Relaxed surfaces of PdAuZn2O4 (P2/m)

Miller indices refer to the conventional cell with roughly a = 6.7 Å, b = 3.1 Å, c = 9.8 Å, beta = 92.7°. A slab's termination, or an adsorbate's site, needn't be the most stable one. Unless it was free, the lattice is the bulk crystal's, which may come from another functional.

A (10-1) slab (4 Au, 16 O, 4 Pd and 8 Zn atoms), relaxed in r2SCAN with the first 16 atoms held:
32
Lattice="3.155 0 0 0 11.6133 0 0 0 24.2352" pbc="T T F"
O 0 3.996 9.943
O 1.578 6.709 10.097
Au 0 2.035 10.713
Pd 0 7.842 10.713
Zn 1.578 10.79 10.651
Zn 1.578 4.893 10.775
O 1.578 8.974 11.33
O 0 0.074 11.483
O 1.578 4.848 12.752
O 0 2.124 13.32
Zn 1.578 8.792 13.316
Au 0 0.149 13.519
Pd 0 5.956 13.519
Zn 1.578 3.12 13.723
O 0 9.787 13.718
O 1.578 7.063 14.287
O 0 6.131 7.39
O 0 2.168 7.514
Au 0 4.174 7.542
O 1.578 8.873 7.768
Zn 1.578 6.97 8.031
Zn 1.578 1.462 8.222
Pd 0 9.992 8.238
O 1.578 11.217 8.77
O 0 0.235 15.624
O 1.578 3.083 15.74
Zn 1.578 1.255 15.965
Pd 0 4.255 16.353
Zn 1.578 7.161 16.377
Au 0 9.91 16.415
O 1.578 5.324 16.923
O 0 8.043 16.985

A (20-1) slab (16 Au, 64 O, 16 Pd and 32 Zn atoms), relaxed in r2SCAN with the first 48 atoms held:
128
Lattice="6.31 0 0 0 20.2481 0 0 0 27.1543" pbc="T T F"
O 1.578 6.779 11.537
O 4.733 6.779 11.537
O 0 1.839 11.642
O 3.155 1.839 11.642
O 1.578 16.92 11.689
O 4.733 16.92 11.689
Pd 0 8.055 11.968
Pd 3.155 8.055 11.968
Pd 0 18.179 11.968
Pd 3.155 18.179 11.968
O 1.578 19.439 12.246
O 4.733 19.439 12.246
O 0 14.271 12.294
O 3.155 14.271 12.294
O 1.578 9.332 12.398
O 4.733 9.332 12.398
O 0 4.319 12.839
O 3.155 4.319 12.839
Zn 1.578 15.364 12.845
Zn 4.733 15.364 12.845
Zn 1.578 5.387 12.949
Zn 4.733 5.387 12.949
Au 0 2.476 13.577
Au 3.155 2.476 13.577
Au 0 12.6 13.577
Au 3.155 12.6 13.577
Zn 1.578 19.813 14.205
Zn 4.733 19.813 14.205
O 0 0.634 14.315
O 3.155 0.634 14.315
Zn 1.578 9.837 14.31
Zn 4.733 9.837 14.31
O 1.578 15.868 14.756
O 4.733 15.868 14.756
O 1.578 5.762 14.908
O 4.733 5.762 14.908
O 0 10.929 14.861
O 3.155 10.929 14.861
Pd 0 7.021 15.186
Pd 3.155 7.021 15.186
Pd 0 17.145 15.186
Pd 3.155 17.145 15.186
O 0 3.113 15.512
O 3.155 3.113 15.512
O 1.578 8.28 15.465
O 4.733 8.28 15.465
O 1.578 18.422 15.617
O 4.733 18.422 15.617
O 0 2.083 6.889
Au 0 15.776 7.465
Au 0 3.957 7.734
Zn 1.514 1.833 8.041
Zn 4.796 1.833 8.041
O 1.589 7.785 8.309
O 4.721 7.785 8.309
Zn 1.578 11.987 8.414
Zn 4.732 11.987 8.414
O 3.155 13.02 8.408
O 0 13.056 8.387
O 1.566 18.033 8.426
O 4.744 18.033 8.426
O 3.155 2.616 8.595
Pd 0 8.958 8.677
Pd 3.155 8.986 8.659
Pd 0 19.237 8.845
Pd 3.155 19.258 8.804
O 1.565 10.224 9.038
O 4.745 10.224 9.038
O 1.549 0.288 9.218
O 4.761 0.288 9.218
O 0 5.307 9.273
O 3.155 5.251 9.456
Zn 1.62 6.369 9.55
Zn 4.69 6.369 9.55
O 0 15.543 9.575
O 3.155 15.488 9.566
Zn 1.664 16.659 9.727
Zn 4.646 16.659 9.727
Au 0 13.683 10.316
Au 3.155 13.671 10.328
Au 0 3.527 10.411
Au 3.155 3.574 10.476
Zn 1.577 10.686 11.004
Zn 4.733 10.686 11.004
O 0 11.81 10.988
O 3.155 11.786 11.002
Zn 1.582 0.714 11.083
Zn 4.728 0.714 11.083
Zn 1.573 4.238 16.071
Zn 4.737 4.238 16.071
O 0 13.415 16.152
O 3.155 13.391 16.166
Zn 1.578 14.514 16.151
Zn 4.732 14.514 16.151
Au 0 1.378 16.678
Au 3.155 1.425 16.743
Au 0 11.529 16.826
Au 3.155 11.518 16.838
Zn 1.491 8.541 17.427
Zn 4.819 8.541 17.427
O 0 9.713 17.588
O 3.155 9.657 17.579
Zn 1.535 18.832 17.604
Zn 4.775 18.832 17.604
O 0 19.95 17.698
O 1.606 4.664 17.936
O 4.704 4.664 17.936
O 3.155 19.893 17.881
O 1.59 14.977 18.117
O 4.72 14.977 18.117
Pd 3.155 5.964 18.31
Pd 0 5.943 18.351
Pd 0 16.215 18.496
Pd 3.155 16.243 18.478
O 0 2.337 18.56
O 1.589 7.167 18.729
O 4.721 7.167 18.729
O 0 12.18 18.746
Zn 1.577 13.213 18.74
Zn 4.733 13.213 18.74
O 3.155 12.144 18.767
O 1.566 17.415 18.845
O 4.744 17.415 18.845
Zn 1.641 3.119 19.114
Zn 4.669 3.119 19.114
Au 3.155 0.995 19.421
Au 3.155 9.424 19.689
O 3.155 2.869 20.265

A (20-1) slab (16 Au, 64 O, 16 Pd and 32 Zn atoms), relaxed in r2SCAN with the first 48 atoms held:
128
Lattice="6.31 0 0 0 20.2481 0 0 0 27.1543" pbc="T T F"
O 1.578 6.779 11.537
O 4.733 6.779 11.537
O 0 1.839 11.642
O 3.155 1.839 11.642
O 1.578 16.92 11.689
O 4.733 16.92 11.689
Pd 0 8.055 11.968
Pd 3.155 8.055 11.968
Pd 0 18.179 11.968
Pd 3.155 18.179 11.968
O 1.578 19.439 12.246
O 4.733 19.439 12.246
O 0 14.271 12.294
O 3.155 14.271 12.294
O 1.578 9.332 12.398
O 4.733 9.332 12.398
O 0 4.319 12.839
O 3.155 4.319 12.839
Zn 1.578 15.364 12.845
Zn 4.733 15.364 12.845
Zn 1.578 5.387 12.949
Zn 4.733 5.387 12.949
Au 0 2.476 13.577
Au 3.155 2.476 13.577
Au 0 12.6 13.577
Au 3.155 12.6 13.577
Zn 1.578 19.813 14.205
Zn 4.733 19.813 14.205
O 0 0.634 14.315
O 3.155 0.634 14.315
Zn 1.578 9.837 14.31
Zn 4.733 9.837 14.31
O 1.578 15.868 14.756
O 4.733 15.868 14.756
O 1.578 5.762 14.908
O 4.733 5.762 14.908
O 0 10.929 14.861
O 3.155 10.929 14.861
Pd 0 7.021 15.186
Pd 3.155 7.021 15.186
Pd 0 17.145 15.186
Pd 3.155 17.145 15.186
O 0 3.113 15.512
O 3.155 3.113 15.512
O 1.578 8.28 15.465
O 4.733 8.28 15.465
O 1.578 18.422 15.617
O 4.733 18.422 15.617
O 0 2.049 6.876
Au 0 15.796 7.462
Au 0 3.921 7.728
Zn 1.522 1.793 8.007
Zn 4.788 1.793 8.007
O 1.587 7.79 8.339
O 4.723 7.79 8.339
Zn 1.577 11.993 8.413
Zn 4.733 11.993 8.413
O 3.155 13.022 8.408
O 0 13.061 8.385
O 1.565 18.022 8.42
O 4.745 18.022 8.42
O 3.155 2.584 8.52
Pd 0 8.965 8.686
Pd 3.155 8.987 8.674
Pd 3.155 19.244 8.806
Pd 0 19.221 8.852
O 1.567 10.23 9.038
O 4.743 10.23 9.038
O 1.549 0.269 9.226
O 4.761 0.269 9.226
O 0 5.29 9.254
O 3.155 5.235 9.414
Zn 1.621 6.343 9.55
Zn 4.689 6.343 9.55
O 0 15.543 9.575
O 3.155 15.485 9.566
Zn 1.664 16.655 9.73
Zn 4.646 16.655 9.73
Au 0 13.684 10.316
Au 3.155 13.67 10.329
Au 0 3.526 10.411
Au 3.155 3.556 10.44
Zn 1.577 10.689 11.006
Zn 4.733 10.689 11.006
O 0 11.811 10.988
O 3.155 11.786 11.006
Zn 1.583 0.723 11.087
Zn 4.727 0.723 11.087
Zn 1.572 4.23 16.067
Zn 4.738 4.23 16.067
O 0 13.414 16.148
Zn 1.578 14.511 16.148
Zn 4.732 14.511 16.148
O 3.155 13.389 16.166
Au 0 1.397 16.715
Au 3.155 1.426 16.744
Au 0 11.53 16.825
Au 3.155 11.516 16.839
Zn 1.491 8.546 17.424
Zn 4.819 8.546 17.424
O 0 9.715 17.588
O 3.155 9.657 17.579
Zn 1.534 18.858 17.604
Zn 4.776 18.858 17.604
O 0 19.965 17.74
O 1.606 4.684 17.928
O 4.704 4.684 17.928
O 3.155 19.91 17.9
O 1.588 14.971 18.116
O 4.722 14.971 18.116
Pd 0 5.957 18.348
Pd 3.155 5.979 18.302
Pd 0 16.214 18.48
Pd 3.155 16.235 18.468
O 0 2.369 18.634
O 1.59 7.178 18.734
O 4.72 7.178 18.734
O 0 12.178 18.746
Zn 1.578 13.208 18.741
Zn 4.732 13.208 18.741
O 3.155 12.14 18.77
O 1.568 17.411 18.815
O 4.742 17.411 18.815
Zn 1.633 3.159 19.148
Zn 4.677 3.159 19.148
Au 3.155 1.031 19.427
Au 3.155 9.405 19.692
O 3.155 2.904 20.278
